Relaxed structures from a DFT study of the aqueous cleavage of the Si-Si bond of SiH-Si across the dimer of a nine-atom cage cut from Si(100) and capped with H (a cluster model of silicon) by water; 3 further explicit waters

They can include metastable forms and fragments. Learned potentials proposed many of the starting structures.

The reactants' complex (22 H, 4 O and 9 Si atoms, singlet), relaxed in B3LYP-D4 in a continuum of water:
35
pbc="F F F"
Si -2.524 -0.388 -3.255
Si -0.984 1.263 -2.594
Si 1.172 0.337 -2.491
Si 0.891 -1.253 -0.782
Si -0.199 -3.067 -1.811
Si -2.412 -2.285 -1.867
Si -2.648 -1.628 0.376
Si -0.728 -0.298 0.669
Si -1.296 1.76 -0.32
O 1.46 0.271 4.332
O 3.307 -0.165 2.343
O 2.593 2.193 1.147
O 0.719 2.628 3.114
H -3.902 0.179 -3.211
H -2.249 -0.789 -4.664
H -1.082 2.452 -3.487
H 1.633 -0.275 -3.766
H 2.147 1.393 -2.093
H 2.16 -1.635 -0.103
H -0.115 -4.303 -0.984
H 0.365 -3.364 -3.156
H -3.402 -3.309 -2.303
H -2.63 -2.829 1.257
H -3.899 -0.869 0.646
H -0.286 -0.199 2.084
H -2.687 2.168 0.015
H -0.374 2.856 0.083
H 2.118 0.013 3.638
H 0.934 1.812 3.63
H 3.103 -0.92 1.771
H 3.079 0.634 1.804
H 1.87 2.429 1.78
H 2.178 2.181 0.271
H 0.732 -0.36 4.229
H 0.955 3.366 3.696

The products' complex (22 H, 4 O and 9 Si atoms, singlet), relaxed in B3LYP-D4 in a continuum of water:
35
pbc="F F F"
Si 3.59 -0.564 0.27
Si 1.955 -2.144 0.845
Si 0.831 -2.863 -1.084
Si -0.199 -0.98 -2.034
Si 1.446 0.54 -2.72
Si 2.591 1.266 -0.806
Si 1.152 2.371 0.687
Si -0.182 1.033 2.095
Si 0.456 -1.215 2.399
O -2.463 2.147 -1.183
O -3.078 -1.332 0.413
O -4.458 1.032 0.362
O -1.058 -0.177 -0.853
H 4.294 -0.098 1.499
H 4.604 -1.188 -0.626
H 2.611 -3.313 1.504
H -0.168 -3.909 -0.725
H 1.797 -3.46 -2.05
H -1.097 -1.37 -3.161
H 2.388 -0.136 -3.654
H 0.846 1.706 -3.428
H 3.651 2.238 -1.206
H 0.261 3.294 -0.073
H 2.008 3.222 1.564
H -0.12 1.664 3.447
H 1.102 -1.314 3.74
H -0.778 -2.051 2.453
H -1.862 1.368 -1.097
H -1.982 2.88 -0.771
H -3.64 -0.52 0.5
H -2.836 -1.577 1.319
H -3.778 1.532 -0.154
H -4.503 1.479 1.22
H -1.6 1.104 1.667
H -1.779 -0.666 -0.359

An intermediate (22 H, 4 O and 9 Si atoms, singlet), relaxed in B3LYP-D4 in a continuum of water:
35
pbc="F F F"
Si -1.042 -3.412 0.885
Si -1.315 -3.019 -1.412
Si -2.633 -1.09 -1.667
Si -1.852 0.8 -0.494
Si -1.223 0.253 1.71
Si 0.173 -1.631 1.812
Si 2.155 -1.297 0.591
Si 1.69 -0.68 -1.633
Si 0.805 -2.725 -2.384
O 0.67 3.541 -0.265
O -0.583 1.558 -1.309
O -0.818 4.408 1.649
O 2.859 2.6 0.712
H -0.302 -4.692 1.085
H -2.36 -3.559 1.569
H -2.072 -4.16 -2.014
H -2.78 -0.737 -3.109
H -4.003 -1.364 -1.14
H -2.925 1.83 -0.458
H -2.473 -0.018 2.48
H -0.567 1.437 2.338
H 0.449 -1.922 3.252
H 3.014 -2.497 0.855
H 2.868 -0.189 1.316
H 3.091 -0.754 -2.21
H 0.586 -2.719 -3.866
H 1.563 -3.993 -2.121
H 1.536 3.152 0.117
H 0.149 2.77 -0.697
H -0.481 5.21 2.08
H 0.19 0.927 -1.536
H 2.808 1.649 0.918
H -0.876 3.745 2.358
H 3.591 2.677 0.078
H 0.106 3.896 0.512

A reactant or product on its own (16 H, 1 O and 9 Si atoms, singlet), relaxed in B3LYP-D4 in a continuum of water:
26
pbc="F F F"
O 1.409 -3.903 -0.499
Si 0.944 -2.294 -0.414
Si -1.35 -2.06 -0.898
Si -2.173 0.112 -0.544
Si -1.234 1.688 -2.009
Si 1.079 1.925 -1.682
Si 1.568 2.363 0.573
Si 0.599 0.783 2.014
Si 1.455 -1.382 1.697
Si -1.722 0.752 1.667
H 0.995 -4.523 0.121
H 1.755 -1.631 -1.463
H -2.094 -2.981 0.009
H -1.623 -2.491 -2.299
H -3.65 0.085 -0.764
H -1.512 1.305 -3.422
H -1.883 3.005 -1.758
H 1.759 0.668 -2.091
H 1.602 3.028 -2.536
H 3.043 2.405 0.776
H 1.023 3.706 0.92
H 0.887 1.191 3.42
H 2.93 -1.387 1.915
H 0.845 -2.269 2.729
H -2.287 2.106 1.927
H -2.364 -0.203 2.613
